Relaxed point defects in TlInTe2 (I4/mcm)

Each is one defect in a periodic cell, named by the atoms that it adds and removes. Nearby atoms may have rearranged, and its site needn't be the most stable one. Unless it was free, the lattice is the bulk crystal's, which may come from another functional.

One Te vacancy (In12Te23Tl12, charge +2), relaxed in r2SCAN:
47
Lattice="-8.6576 8.6576 0 8.6576 8.6576 0 4.3288 4.3288 -10.9173" pbc="T T T"
Te 2.608 6.919 -10.903
Te 10.129 11.396 -10.888
Te 2.759 15.758 -10.902
Tl -0.234 8.644 -9.091
Tl -4.266 12.765 -9.122
In -0.023 12.969 -9.128
In 8.58 12.954 -9.131
In 4.304 17.286 -9.088
Tl 4.221 13.128 -9.044
Tl 0.069 17.166 -9.05
In 3.642 7.944 -8.591
Te 1.577 5.91 -7.441
Te 1.56 14.535 -7.355
Te 2.815 10.24 -7.275
Te 5.866 15.794 -7.271
Te 2.811 18.883 -7.305
Te 5.909 7.135 -7.216
Te -1.492 11.464 -7.21
Te 7.16 11.532 -7.16
In 0.141 4.448 -5.477
In -4.298 8.726 -5.47
Tl 0.209 8.838 -5.466
Tl 8.844 8.892 -5.458
In 0.098 13.023 -5.455
Tl -4.111 13.156 -5.519
In 4.408 8.77 -5.43
Tl 4.512 13.164 -5.401
Te -1.466 5.942 -3.675
Te 2.899 7.196 -3.652
Te -2.741 10.229 -3.66
Te -1.467 14.556 -3.657
Te 1.603 2.868 -3.633
Te 5.958 10.274 -3.591
Te 1.577 11.467 -3.61
Te 2.824 15.847 -3.629
In -0.7 3.657 -2.315
Tl -0.074 8.807 -1.851
Tl -4.104 12.976 -1.932
In -4.277 8.714 -1.804
In 4.393 8.689 -1.794
In -0.026 12.955 -1.829
Tl 4.169 13.162 -1.812
Tl 0.103 17.125 -1.812
Te -2.785 7.116 -0.003
Te -5.864 10.218 -0.014
Te 2.751 10.155 -0.036
Te 1.52 14.493 -0.015

One Te vacancy (In12Te23Tl12, charge -2), relaxed in r2SCAN:
47
Lattice="-8.6576 8.6576 0 8.6576 8.6576 0 4.3288 4.3288 -10.9173" pbc="T T T"
Te 10.079 11.398 -10.899
Te 1.607 11.506 -10.874
Te 2.804 15.793 -10.882
Tl 0.51 8.57 -9.178
In 4.969 9.165 -9.25
Tl 4.196 4.789 -9.102
Tl 8.498 8.655 -9.118
In -0.078 12.926 -9.085
In 8.509 12.876 -9.075
In 4.382 17.415 -9.119
Tl 4.195 13.19 -8.946
Te 1.402 5.769 -7.287
Te 2.786 10.18 -7.294
Te -1.556 11.34 -7.278
Te 1.423 14.51 -7.265
Te 5.797 15.785 -7.294
Te 2.7 18.77 -7.305
Te 5.886 7.026 -7.164
Te 7.028 11.358 -7.195
Tl 4.097 4.154 -5.59
Tl -0.03 8.589 -5.566
In 4.213 8.549 -5.54
In 4.173 17.206 -5.469
In -0.068 12.873 -5.45
Tl 4.243 12.922 -5.354
In 8.559 12.885 -5.343
Tl -0.161 17.128 -5.348
Te 1.561 2.738 -3.672
Te -1.658 5.867 -3.716
Te -2.834 10.124 -3.736
Te 5.757 10.092 -3.685
Te 2.705 7.039 -3.637
Te 1.505 11.391 -3.621
Te -1.574 14.42 -3.623
Te 2.761 15.714 -3.531
Tl -4.191 12.873 -1.968
Tl -0.051 8.714 -1.894
In -4.285 8.612 -1.827
In 4.245 8.577 -1.824
Tl 8.606 9.058 -1.791
Tl 4.826 12.859 -1.753
In 0.052 12.998 -1.8
In 0.581 4.968 -1.717
Te -1.238 2.998 -0.013
Te 2.719 10.101 -0.005
Te -5.82 10.182 -0.037
Te 1.553 14.571 -0.049

One Te vacancy (In12Te23Tl12, charge +1, atomic moments summing to 0.6 μB), relaxed in r2SCAN:
47
Lattice="-8.6576 8.6576 0 8.6576 8.6576 0 4.3288 4.3288 -10.9173" pbc="T T T"
Te 2.651 6.979 -10.893
Te 10.155 11.415 -10.905
Te 1.559 11.45 -10.903
Te 2.767 15.746 -10.9
Tl -0.2 8.631 -9.089
Tl -4.331 12.79 -9.149
In -0.049 12.954 -9.123
In 8.6 12.955 -9.141
In 4.33 17.3 -9.107
Tl 4.169 13.11 -8.975
Tl 0.067 17.188 -9.04
In 3.658 7.925 -8.547
Te 1.597 5.903 -7.441
Te 1.513 14.541 -7.345
Te 5.875 15.801 -7.279
Te 2.805 18.893 -7.337
Te 5.936 7.098 -7.184
Te 2.796 10.221 -7.234
Te -1.5 11.444 -7.195
Te 7.172 11.492 -7.216
In 0.146 4.437 -5.487
In -4.317 8.726 -5.492
Tl -4.146 13.158 -5.504
In 4.401 8.724 -5.402
Tl 0.209 8.808 -5.446
Tl 8.837 8.924 -5.435
In 0.072 13.011 -5.436
Tl 4.565 13.15 -5.426
Te -1.521 5.995 -3.766
Te -2.756 10.229 -3.675
Te 1.626 2.837 -3.643
Te 2.872 7.171 -3.588
Te 5.935 10.314 -3.632
Te 1.576 11.46 -3.606
Te -1.481 14.548 -3.632
Te 2.845 15.839 -3.627
In -0.737 3.675 -2.378
Tl -0.077 8.822 -1.853
Tl -4.124 12.942 -1.907
In -4.259 8.707 -1.8
In 4.407 8.719 -1.8
In -0.016 12.957 -1.821
Tl 4.222 13.125 -1.801
Tl 0.161 17.205 -1.837
Te -5.871 10.205 -0.021
Te 2.751 10.161 -0.026
Te 1.535 14.523 -0.038

One Te vacancy (In12Te23Tl12, charge -1, atomic moments summing to 0.6 μB), relaxed in r2SCAN:
47
Lattice="-8.6576 8.6576 0 8.6576 8.6576 0 4.3288 4.3288 -10.9173" pbc="T T T"
Te 2.835 7.12 -10.914
Te 10.112 11.415 -10.896
Te 1.597 11.502 -10.89
Te 2.843 15.822 -10.898
In 4.645 8.875 -9.333
Tl 4.23 4.612 -9.128
Tl 0.305 8.587 -9.11
In -0.066 12.942 -9.1
In 8.554 12.913 -9.073
Tl 0.019 17.277 -9.104
In 4.421 17.412 -9.108
Tl 4.209 13.175 -8.967
Te 2.807 10.184 -7.369
Te 1.441 5.792 -7.271
Te 5.867 7.073 -7.255
Te -1.559 11.373 -7.287
Te 1.459 14.508 -7.291
Te 5.814 15.778 -7.265
Te 2.729 18.791 -7.307
Te 7.068 11.38 -7.207
Tl 4.108 4.204 -5.534
Tl -0.1 8.524 -5.485
In 4.243 8.599 -5.542
In -0.047 12.89 -5.471
In 4.19 17.228 -5.46
Tl 8.502 8.545 -5.416
Tl 4.277 12.875 -5.384
In 8.593 12.92 -5.349
Te 5.804 10.133 -3.711
Te -2.821 10.152 -3.74
Te -1.542 14.475 -3.665
Te 1.537 2.831 -3.554
Te -1.598 5.869 -3.644
Te 2.756 7.088 -3.635
Te 1.514 11.405 -3.636
Te 2.764 15.737 -3.537
Tl -4.102 12.913 -1.959
Tl 0.009 8.797 -1.852
In -4.279 8.642 -1.832
In 4.309 8.623 -1.831
Tl 8.666 8.905 -1.822
Tl 4.655 12.937 -1.762
In 0.073 13.04 -1.829
In 0.341 4.778 -1.565
Te 2.754 10.126 -0.011
Te -5.815 10.21 -0.036
Te 1.589 14.576 -0.047

One Tl vacancy (In12Te24Tl11, charge -1), relaxed in r2SCAN:
47
Lattice="-8.6576 8.6576 0 8.6576 8.6576 0 4.3288 4.3288 -10.9173" pbc="T T T"
Te 2.789 7.108 -10.868
Te 10.174 11.424 -10.913
Te 1.535 11.462 -10.904
Te 2.809 15.795 -10.872
Tl 0.038 8.598 -9.097
In 4.382 8.632 -9.106
In -0.062 12.971 -9.115
Tl 4.318 13.009 -9.099
In 8.657 12.959 -9.105
Tl 0.018 17.29 -9.097
In 4.378 17.376 -9.109
Te 1.524 5.891 -7.347
Te 2.811 10.183 -7.322
Te 1.528 14.51 -7.337
Te 5.848 15.788 -7.273
Te 2.787 18.848 -7.306
Te 5.882 7.145 -7.244
Te -1.529 11.429 -7.25
Te 7.126 11.463 -7.234
Tl -4.33 12.965 -5.856
In 0.023 4.392 -5.476
Tl -0.02 8.69 -5.473
In 4.304 8.66 -5.466
In 0.031 12.976 -5.478
In 4.265 17.289 -5.474
Tl 4.33 12.975 -5.447
Tl 8.638 8.7 -5.321
Te -1.548 5.882 -3.656
Te -2.791 10.193 -3.727
Te 5.865 10.192 -3.67
Te -1.507 14.502 -3.667
Te 1.5 2.829 -3.641
Te 2.786 7.133 -3.615
Te 1.545 11.442 -3.641
Te 2.81 15.778 -3.575
Tl 4.334 4.346 -1.993
In -0.068 4.314 -1.819
Tl 0.007 8.635 -1.817
In 4.359 8.645 -1.821
In -4.269 8.697 -1.827
In -0.007 12.966 -1.829
Tl 4.33 12.983 -1.793
Tl 0.022 17.294 -1.446
Te 1.53 5.852 -0.061
Te 1.582 14.499 -0.074
Te -5.832 10.218 -0.034
Te 2.808 10.179 -0.018

One In vacancy (In11Te24Tl12, charge -3), relaxed in r2SCAN:
47
Lattice="-8.6576 8.6576 0 8.6576 8.6576 0 4.3288 4.3288 -10.9173" pbc="T T T"
Te 1.536 11.479 -10.905
Te 2.783 15.761 -10.805
Tl 4.321 4.869 -9.079
Tl 0.462 8.621 -9.126
Tl 8.201 8.649 -9.097
Tl 4.349 12.659 -9.147
In -0.049 12.969 -9.09
In 8.617 12.963 -9.118
In 4.357 17.33 -9.066
Te 1.503 5.823 -7.29
Te 2.697 10.317 -7.256
Te 1.524 14.518 -7.308
Te 2.798 18.851 -7.265
Te 6.001 7.002 -7.171
Te -1.534 11.441 -7.218
Te 7.134 11.466 -7.204
Te 5.87 15.777 -7.249
In 4.354 8.703 -5.751
Tl 0.106 8.829 -5.53
Tl 4.152 12.91 -5.543
Tl -4.207 12.972 -5.473
In 4.304 17.291 -5.469
In 0.021 4.32 -5.363
In 0.037 12.984 -5.439
Tl -0.061 17.116 -5.441
Te 2.86 7.2 -3.772
Te 5.853 10.189 -3.822
Te -2.784 10.197 -3.702
Te -1.499 5.857 -3.56
Te 1.514 11.46 -3.572
Te -1.518 14.454 -3.591
Te 2.81 15.78 -3.582
Te 1.518 2.814 -3.52
Tl 0.236 8.448 -1.861
In 4.38 8.707 -1.911
Tl 4.123 4.586 -1.821
In -4.266 8.686 -1.844
Tl 8.515 8.697 -1.758
Tl 4.438 12.908 -1.847
In -0.036 12.939 -1.726
In -0.031 4.316 -1.615
Te -1.669 2.647 -0.136
Te 1.584 5.927 -0.05
Te 2.809 10.173 -0.057
Te 5.828 7.132 -0.039
Te -5.836 10.193 -0.042
Te 1.531 14.526 0

One interstitial Te atom (In12Te25Tl12, charge -2), relaxed in r2SCAN:
49
Lattice="-8.6576 8.6576 0 8.6576 8.6576 0 4.3288 4.3288 -10.9173" pbc="T T T"
Te 10.149 11.363 -10.874
Te 2.772 15.677 -10.859
Tl 4.194 4.692 -9.419
Tl 8.44 8.669 -9.273
In 4.327 8.706 -9.15
In 0.274 13.158 -9.237
Tl -0.115 8.522 -9.1
In 8.618 12.978 -9.132
Tl 4.549 13.122 -9.024
In 4.373 17.342 -9.048
Te 2.217 18.763 -7.68
Te 2.841 10.262 -7.355
Te 1.694 14.714 -7.384
Te 1.586 5.836 -7.346
Te 5.761 7.101 -7.284
Te -3.604 11.212 -7.291
Te 7.087 11.464 -7.253
Te -0.808 11.467 -7.229
Te 5.796 15.709 -7.185
In 0.107 4.275 -5.506
In 4.239 8.712 -5.48
Tl 0.084 17.353 -5.466
In 4.028 17.478 -5.469
Tl -0.089 8.536 -5.422
Tl 4.508 13.086 -5.358
In 0.394 13.251 -5.362
Tl 4.201 4.702 -5.095
Te -1.491 5.855 -3.779
Te 5.882 10.21 -3.761
Te -1.488 14.473 -3.668
Te 1.524 2.71 -3.618
Te 2.615 7.312 -3.635
Te 1.569 11.384 -3.627
Te -2.665 10.063 -3.522
Te 2.688 15.583 -3.474
In -0.058 4.332 -1.876
In -4.268 8.461 -1.885
Tl 4.13 12.852 -1.857
Tl -0.06 17.104 -1.878
In 4.406 8.636 -1.845
Tl -4.216 12.521 -1.841
In -0.083 12.793 -1.837
Tl -0.17 8.651 -1.682
Te 1.498 14.408 -0.175
Te 1.543 5.84 -0.092
Te -5.815 10.101 -0.099
Te -1.658 2.921 -0.015
Te -2.757 7.001 -0.013
Te 2.811 10.221 -0.035

One interstitial Te atom (In12Te25Tl12, charge -1, atomic moments summing to 0.6 μB), relaxed in r2SCAN:
49
Lattice="-8.6576 8.6576 0 8.6576 8.6576 0 4.3288 4.3288 -10.9173" pbc="T T T"
Te 10.153 11.386 -10.905
Te 2.758 15.699 -10.884
Tl 4.191 4.683 -9.42
In 4.321 8.715 -9.154
Tl 8.451 8.687 -9.233
In 0.278 13.145 -9.237
Tl -0.058 8.556 -9.112
In 8.657 12.967 -9.114
Tl 4.48 13.077 -9.054
In 4.347 17.348 -9.081
Te 2.286 18.633 -7.462
Te 1.683 14.72 -7.396
Te 1.596 5.837 -7.327
Te 5.758 7.11 -7.289
Te 2.837 10.259 -7.342
Te -3.55 11.211 -7.294
Te 7.093 11.464 -7.266
Te -0.77 11.438 -7.23
Te 5.823 15.74 -7.233
In 0.075 4.298 -5.504
In 4.24 8.706 -5.47
Tl 8.528 8.66 -5.468
In 4.162 17.395 -5.502
Tl -0.038 8.549 -5.39
Tl 4.49 13.06 -5.406
In 0.394 13.25 -5.372
Tl 4.199 4.657 -5.093
Te -1.514 5.852 -3.754
Te 5.873 10.191 -3.71
Te -1.488 14.47 -3.684
Te 1.487 2.724 -3.633
Te 2.651 7.282 -3.603
Te -2.743 10.08 -3.574
Te 1.59 11.397 -3.629
Te 2.719 15.674 -3.586
In -0.055 4.327 -1.875
In -4.29 8.48 -1.867
In -0.066 12.813 -1.851
Tl -0.042 17.119 -1.877
In 4.372 8.649 -1.824
Tl -4.267 12.581 -1.816
Tl 4.161 12.882 -1.849
Tl -0.17 8.631 -1.715
Te 1.49 14.432 -0.175
Te 1.534 5.852 -0.103
Te -5.823 10.105 -0.073
Te -1.662 2.927 -0.021
Te -2.741 7.016 -0.033
Te 2.81 10.193 -0.006

One interstitial Tl atom (In12Te24Tl13, charge +3), relaxed in r2SCAN:
49
Lattice="-8.6576 8.6576 0 8.6576 8.6576 0 4.3288 4.3288 -10.9173" pbc="T T T"
Te 2.951 7.121 -10.909
Te 1.422 11.401 -10.884
Te 10.166 11.488 -10.898
Te 7.183 14.655 -10.888
Te 2.672 15.748 -10.904
Tl 0.567 8.345 -9.49
Tl 4.164 4.29 -9.198
In 0.013 13.151 -9.167
In 4.192 17.334 -9.153
In 4.54 8.672 -9.114
Tl 8.648 8.77 -9.095
Tl 4.238 12.808 -9.127
In 8.587 12.981 -9.096
Te 1.599 5.81 -7.293
Te 6.005 7.081 -7.303
Te 2.887 10.081 -7.279
Te 7.067 11.469 -7.255
Te 1.644 14.521 -7.339
Te 5.577 15.69 -7.259
Te 2.732 18.908 -7.316
Te -1.806 12.034 -7.22
Tl -1.129 9.241 -7.145
In 4.53 8.614 -5.471
Tl 8.655 8.657 -5.505
Tl 4.237 12.721 -5.464
In 8.656 12.939 -5.471
In 0.132 13.16 -5.381
In 4.089 17.313 -5.426
Tl 4.091 4.249 -5.298
Tl 0.698 8.175 -5.093
Te -1.48 5.98 -3.737
Te -2.86 10.134 -3.73
Te 5.957 10.267 -3.703
Te 1.468 2.774 -3.606
Te 1.42 11.369 -3.637
Te -1.544 14.56 -3.625
Te 2.66 15.753 -3.567
Te 3 7.123 -3.539
Tl 4.125 13.099 -2.031
In 0.009 4.473 -1.868
In -4.391 8.656 -1.843
In 4.461 8.871 -1.764
Tl -4.378 12.831 -1.772
In -0.109 12.951 -1.812
Tl 0.016 17.151 -1.83
Tl -0.319 8.72 -1.701
Te 1.568 5.969 -0.067
Te -5.899 10.246 -0.066
Te 1.504 14.45 -0.027

One interstitial In atom (In13Te24Tl12, charge +3), relaxed in r2SCAN:
49
Lattice="-8.6576 8.6576 0 8.6576 8.6576 0 4.3288 4.3288 -10.9173" pbc="T T T"
Te 2.779 7.121 -10.883
Te 2.729 15.754 -10.852
Tl 4.264 4.389 -9.263
Tl 0.197 8.556 -9.28
Tl 4.382 12.918 -9.226
In 0.153 13.054 -9.206
In 4.234 17.439 -9.168
In 4.442 8.588 -9.149
In 8.539 12.992 -9.128
Tl 0.029 17.324 -9.082
Te 2.651 18.967 -7.389
Te 1.578 5.808 -7.33
Te 5.959 7.047 -7.331
Te 2.937 10.154 -7.281
Te -1.669 11.799 -7.283
Te 1.62 14.537 -7.345
Te 7.048 11.508 -7.241
Te 5.646 15.887 -7.192
In -1.559 9.321 -5.992
Tl 1.046 8.406 -5.567
In -0.019 4.351 -5.454
In 4.608 8.641 -5.491
Tl 8.551 8.784 -5.484
Tl 4.31 12.893 -5.452
In 3.769 17.299 -5.461
Tl 4.181 4.358 -5.424
In 0.07 13.17 -5.424
Te -1.563 5.932 -3.702
Te 2.904 7.156 -3.66
Te -3.079 10.17 -3.728
Te 5.911 10.286 -3.656
Te 1.413 11.429 -3.662
Te 1.462 2.809 -3.616
Te -1.62 14.535 -3.649
Te 2.568 15.649 -3.57
In -0.113 4.37 -1.851
Tl -0.172 8.62 -1.903
Tl 4.148 12.93 -1.928
Tl -0.115 17.187 -1.855
In -4.435 8.421 -1.82
In 4.347 8.827 -1.793
In -0.147 12.946 -1.829
Tl 4.167 4.31 -1.716
Te 1.504 5.891 -0.083
Te -5.826 10.143 -0.079
Te 1.485 14.512 -0.1
Te -2.783 7.021 -0.027
Te 5.76 7.147 -0.016
Te 2.73 10.267 -0.003

One interstitial In atom (In13Te24Tl12, charge +1), relaxed in r2SCAN:
49
Lattice="-8.6576 8.6576 0 8.6576 8.6576 0 4.3288 4.3288 -10.9173" pbc="T T T"
Te 2.787 7.086 -10.862
Te 10.192 11.46 -10.9
Tl -0.011 8.712 -9.992
Tl 8.63 8.696 -9.164
In 4.367 8.638 -9.115
Tl -4.364 12.917 -9.136
In 8.607 12.949 -9.109
In -0.085 13.017 -9.14
In 4.298 17.342 -9.133
Tl 4.296 12.797 -8.862
Te 1.525 14.551 -7.408
Te 1.52 5.831 -7.319
Te 5.878 7.137 -7.278
Te 2.799 10.182 -7.306
Te -1.57 11.513 -7.253
Te 5.79 15.78 -7.288
Te 2.746 18.846 -7.323
Te 7.111 11.433 -7.24
In -0.068 8.674 -7.06
In 0.017 4.313 -5.459
Tl 4.311 4.39 -5.537
In 4.328 8.633 -5.465
Tl 8.636 8.648 -5.516
In 0.034 13.075 -5.503
Tl 4.314 13.093 -5.538
In 4.24 17.333 -5.478
Tl 0.012 8.632 -4.174
Te 5.865 10.203 -3.696
Te -2.887 10.252 -3.708
Te 1.541 11.548 -3.656
Te -1.565 14.558 -3.719
Te 1.523 2.782 -3.631
Te -1.589 5.8 -3.643
Te 2.864 7.083 -3.599
Te 2.752 15.784 -3.622
Tl 4.315 12.972 -2.23
Tl 4.282 4.297 -1.874
In -4.382 8.714 -1.859
Tl 8.628 8.694 -1.889
In -0.091 13.032 -1.869
In -0.045 4.272 -1.822
In 4.39 8.669 -1.825
Tl -0.097 8.713 -1.145
Te 1.511 5.845 -0.071
Te 1.463 14.557 -0.065
Te -2.848 7.154 -0.036
Te -5.927 10.213 -0.043
Te 2.785 10.172 -0.034
Te -1.597 11.508 -0.019

Te in place of one Tl atom (In12Te25Tl11, charge +3), loosely relaxed in r2SCAN:
48
Lattice="-8.6576 8.6576 0 8.6576 8.6576 0 4.3288 4.3288 -10.9173" pbc="T T T"
Te 2.727 7.474 -10.851
Te 1.555 11.366 -10.852
Te 2.796 15.802 -10.854
Te 10.345 11.84 -10.704
Te 3.388 5.252 -9.175
Tl -0.272 8.848 -9.061
In 4.42 9.065 -9.061
In -0.082 12.911 -9.09
In 8.225 12.96 -9.126
Tl 4.159 13.153 -9.127
Tl 0.111 17.096 -9.079
In 4.376 17.37 -9.099
Te 5.492 6.954 -7.468
Te 1.314 5.892 -7.353
Te 1.53 14.472 -7.351
Te 5.859 15.743 -7.29
Te 2.83 18.877 -7.285
Te 2.755 10.28 -7.207
Te 7.052 11.273 -7.241
Te -1.6 11.461 -7.193
In 4.172 8.562 -5.454
Tl 4.428 12.843 -5.462
In 4.341 17.294 -5.477
Tl -0.072 8.863 -5.428
In 8.701 12.582 -5.415
Tl -4.202 12.787 -5.443
In 0.056 12.956 -5.448
Tl 0.16 17.092 -5.443
Te 5.949 10.095 -3.859
Te -1.303 5.738 -3.729
Te -2.718 10.112 -3.657
Te 1.699 2.598 -3.607
Te 1.571 11.393 -3.633
Te -1.494 14.488 -3.649
Te 2.849 15.732 -3.616
Te 2.883 7.069 -3.442
In 0.353 4.365 -1.911
In 4.454 8.81 -1.86
Tl -4.089 12.819 -1.864
Tl 4.159 13.04 -1.935
In -4.238 8.59 -1.797
Tl 0.162 8.572 -1.809
In 0.009 12.922 -1.834
Tl 0.249 17.131 -1.8
Te 1.756 5.911 -0.051
Te 2.747 10.266 -0.126
Te 1.561 14.507 -0.08
Te -5.827 10.149 -0.04

Te in place of one Tl atom (In12Te25Tl11, charge +1), relaxed in r2SCAN:
48
Lattice="-8.6576 8.6576 0 8.6576 8.6576 0 4.3288 4.3288 -10.9173" pbc="T T T"
Te 2.855 15.817 -10.907
In 4.234 8.688 -9.283
In 8.572 12.893 -9.273
Tl 0.019 8.702 -9.233
In 0.019 13.021 -9.178
Tl 4.34 12.989 -9.152
In 4.527 17.345 -9.217
Tl 0.128 17.351 -8.822
Te 4.348 4.411 -7.69
Te 1.595 5.729 -7.502
Te 2.744 10.231 -7.451
Te 5.685 7.081 -7.409
Te 7.092 11.417 -7.365
Te 1.6 14.545 -7.409
Te 5.92 15.769 -7.35
Te 2.979 18.921 -7.407
Te -1.609 11.604 -7.296
In 4.116 8.659 -5.564
In 8.714 12.88 -5.571
In -4.25 8.626 -5.511
Tl -0.037 8.67 -5.488
Tl 4.36 12.979 -5.51
In 0.046 13.129 -5.509
Tl 0.02 17.292 -5.213
Tl 4.338 4.345 -4.453
Te -1.506 5.844 -3.865
Te 5.838 10.115 -3.875
Te 1.492 11.453 -3.766
Te 1.422 2.659 -3.673
Te 2.632 7.185 -3.685
Te -2.678 10.112 -3.705
Te -1.437 14.636 -3.668
Te 2.82 15.815 -3.697
In -0.126 4.295 -1.952
In 4.353 8.644 -1.954
Tl 4.305 12.968 -1.973
In -4.298 8.671 -1.872
In 0.021 12.976 -1.894
Tl -0.007 8.663 -1.797
Tl 8.656 8.684 -1.305
Tl -4.334 12.876 -1.32
Te 1.477 5.832 -0.19
Te 1.668 14.5 -0.176
Te -1.667 2.806 -0.096
Te 5.83 7.084 -0.123
Te 2.811 10.192 -0.148
Te -2.813 7.107 -0.037
Te -5.85 10.204 -0.049

Te in place of one Tl atom (In12Te25Tl11, charge +2, atomic moments summing to 0.6 μB), relaxed in r2SCAN:
48
Lattice="-8.6576 8.6576 0 8.6576 8.6576 0 4.3288 4.3288 -10.9173" pbc="T T T"
Te 1.539 11.446 -10.86
Te 2.807 15.816 -10.87
Te 10.359 11.713 -10.666
In 4.292 8.903 -9.178
In 8.278 12.927 -9.16
Tl -0.173 8.882 -9.132
In -0.084 12.972 -9.098
Tl 4.18 13.133 -9.137
Tl 0.131 17.184 -9.105
In 4.388 17.369 -9.1
Te 3.545 4.967 -8.82
Te 5.47 6.912 -7.471
Te 1.341 5.91 -7.407
Te 2.772 10.25 -7.261
Te 1.519 14.497 -7.332
Te 5.884 15.749 -7.304
Te 7.063 11.299 -7.242
Te -1.583 11.457 -7.229
Te 2.783 18.76 -7.239
In 4.153 8.562 -5.457
Tl -4.238 12.666 -5.484
In 8.713 12.682 -5.456
Tl 4.43 12.863 -5.46
Tl -0.067 8.877 -5.44
In 0.045 12.95 -5.45
In 4.33 17.203 -5.447
Tl 0.172 17.092 -5.341
Te 5.947 10.087 -3.866
Te -1.342 5.832 -3.808
Te -2.742 10.115 -3.686
Te -1.506 14.481 -3.656
Te 1.639 2.669 -3.603
Te 1.577 11.412 -3.63
Te 2.834 15.715 -3.555
Te 2.881 7.081 -3.436
In 0.182 4.405 -1.908
Tl -4.156 12.869 -1.891
Tl 4.353 13.061 -1.892
Tl 0.198 8.621 -1.818
In -4.27 8.652 -1.794
In 4.525 8.754 -1.828
In 0.023 12.957 -1.835
Tl 0.184 17.343 -1.672
Te -1.576 3.031 -0.107
Te 2.793 10.254 -0.141
Te 1.543 14.548 -0.065
Te 1.676 5.903 -0.044
Te -5.847 10.212 -0.034

Te in place of one In atom (In11Te25Tl12, charge +1), relaxed in r2SCAN:
48
Lattice="-8.6576 8.6576 0 8.6576 8.6576 0 4.3288 4.3288 -10.9173" pbc="T T T"
Te 10.204 11.447 -10.852
Te 7.135 14.536 -10.899
Te 2.795 15.771 -10.884
Te 4.382 8.64 -9.058
Tl -0.072 8.652 -9.127
Tl -4.335 12.932 -9.07
In -0.028 12.969 -9.137
In 8.624 12.978 -9.068
Tl 4.315 13.072 -9.142
Tl 0.101 17.307 -9.072
In 4.368 17.316 -9.118
Te 1.55 14.493 -7.351
Te 1.553 5.882 -7.323
Te -1.522 11.435 -7.269
Te 5.858 15.78 -7.269
Te 2.801 18.852 -7.333
Te 2.834 10.231 -7.21
Te 7.121 11.439 -7.221
Te 5.932 7.062 -7.057
In 0.06 4.337 -5.48
Tl -0.069 8.65 -5.456
In 0.038 12.984 -5.484
In 4.281 17.306 -5.48
Tl 8.677 8.721 -5.432
Tl -4.324 12.927 -5.437
Tl 4.435 13.012 -5.447
In 4.292 8.624 -5.329
Te -1.536 5.882 -3.716
Te -2.805 10.198 -3.71
Te 1.528 11.429 -3.658
Te -1.541 14.519 -3.71
Te 1.54 2.798 -3.618
Te 5.879 10.194 -3.604
Te 2.778 15.79 -3.615
Te 2.754 7.106 -3.469
In -0.06 4.331 -1.89
In -0.041 12.968 -1.854
Tl 4.248 13.026 -1.873
In -4.309 8.678 -1.829
Tl -0.058 8.723 -1.846
In 4.381 8.671 -1.753
Tl -4.285 12.94 -1.814
Tl 0.08 17.257 -1.813
Te 1.534 5.948 -0.177
Te -1.599 2.799 -0.053
Te 1.544 14.502 -0.071
Te -2.805 7.113 -0.02
Te -5.869 10.207 -0.023

Tl in place of one Te atom (In12Te23Tl13, charge +1), relaxed in r2SCAN:
48
Lattice="-8.6576 8.6576 0 8.6576 8.6576 0 4.3288 4.3288 -10.9173" pbc="T T T"
Te 10.042 11.378 -10.868
Te 7.057 14.48 -10.911
Te 5.877 18.877 -10.9
Te 1.515 11.48 -10.838
Te 2.801 15.793 -10.847
Te 2.711 7.122 -10.603
In 4.661 9.114 -9.297
Tl 0.091 8.739 -9.088
In -0.024 13.048 -9.063
In 8.584 12.987 -9.056
Tl 4.352 4.565 -9.035
Tl 4.27 13.09 -8.952
Tl 0.083 17.299 -8.957
In 4.346 17.382 -9.038
Te 1.529 5.909 -7.339
Te 2.766 10.299 -7.261
Te 1.571 14.583 -7.297
Te 2.786 18.899 -7.254
Te 5.867 7.144 -7.233
Te -1.528 11.527 -7.192
Te 7.103 11.498 -7.156
Te 5.825 15.786 -7.249
In 4.225 8.655 -5.599
Tl 0.093 8.818 -5.57
Tl 4.466 4.637 -5.486
In 4.224 17.266 -5.454
In 0.053 4.45 -5.434
Tl 8.647 8.75 -5.411
In 0.101 13.019 -5.442
Tl 4.385 12.995 -5.358
Te -2.715 10.06 -3.689
Te 1.436 2.806 -3.558
Te -1.551 5.857 -3.562
Te 2.772 7.204 -3.649
Te 5.853 10.136 -3.64
Te 1.531 11.411 -3.592
Te -1.438 14.555 -3.615
Te 2.732 15.798 -3.535
In -1.002 3.439 -2.284
Tl -3.734 12.714 -2.075
In -4.301 8.649 -1.791
Tl -0.085 8.743 -1.805
In 4.308 8.664 -1.778
In 0.046 12.973 -1.778
Tl 4.08 13.046 -1.729
Tl -0.07 17.119 -1.628
Tl 2.1 5.066 -1.025
Te -5.844 10.254 -0.023

Tl in place of one Te atom (In12Te23Tl13, charge +3), relaxed in r2SCAN:
48
Lattice="-8.6576 8.6576 0 8.6576 8.6576 0 4.3288 4.3288 -10.9173" pbc="T T T"
Te 2.633 6.926 -10.898
Te 10.212 11.383 -10.884
Te -1.57 14.522 -10.914
Te 2.741 15.793 -10.893
Tl -0.245 8.639 -9.081
Tl -4.255 12.734 -9.106
In 8.628 12.9 -9.124
In -0.049 12.955 -9.104
Tl -0.018 17.183 -9.076
In 4.338 17.27 -9.075
Tl 4.093 13.08 -8.982
In 3.642 7.91 -8.566
Te 1.567 5.917 -7.45
Te 2.808 10.22 -7.262
Te 1.528 14.545 -7.346
Te 5.89 15.752 -7.275
Te 2.8 18.827 -7.298
Te 5.926 7.137 -7.218
Te -1.475 11.402 -7.206
Te 7.19 11.495 -7.166
Tl -4.138 13.15 -5.566
In 0.161 4.429 -5.47
In 4.499 8.851 -5.452
In 4.345 17.298 -5.483
Tl 0.281 8.79 -5.434
Tl 8.844 8.843 -5.434
In 0.094 12.989 -5.448
Tl 4.491 13.142 -5.391
Te -1.417 5.936 -3.651
Te 3.01 7.17 -3.67
Te -2.844 10.269 -3.675
Te -1.481 14.532 -3.657
Te 1.654 2.879 -3.625
Te 6.012 10.332 -3.602
Te 1.58 11.454 -3.587
Te 2.839 15.773 -3.61
In -0.581 3.709 -2.235
Tl -0.433 9.068 -1.96
Tl -4.135 12.999 -1.874
In -4.33 8.704 -1.801
In 4.558 8.695 -1.825
In -0.018 12.982 -1.822
Tl 4.199 13.124 -1.765
Tl 0.147 17.118 -1.81
Tl 1.56 6.8 -0.755
Te 2.724 9.963 -0.077
Te -2.794 7.12 -0.001
Te 1.542 14.484 -0.004
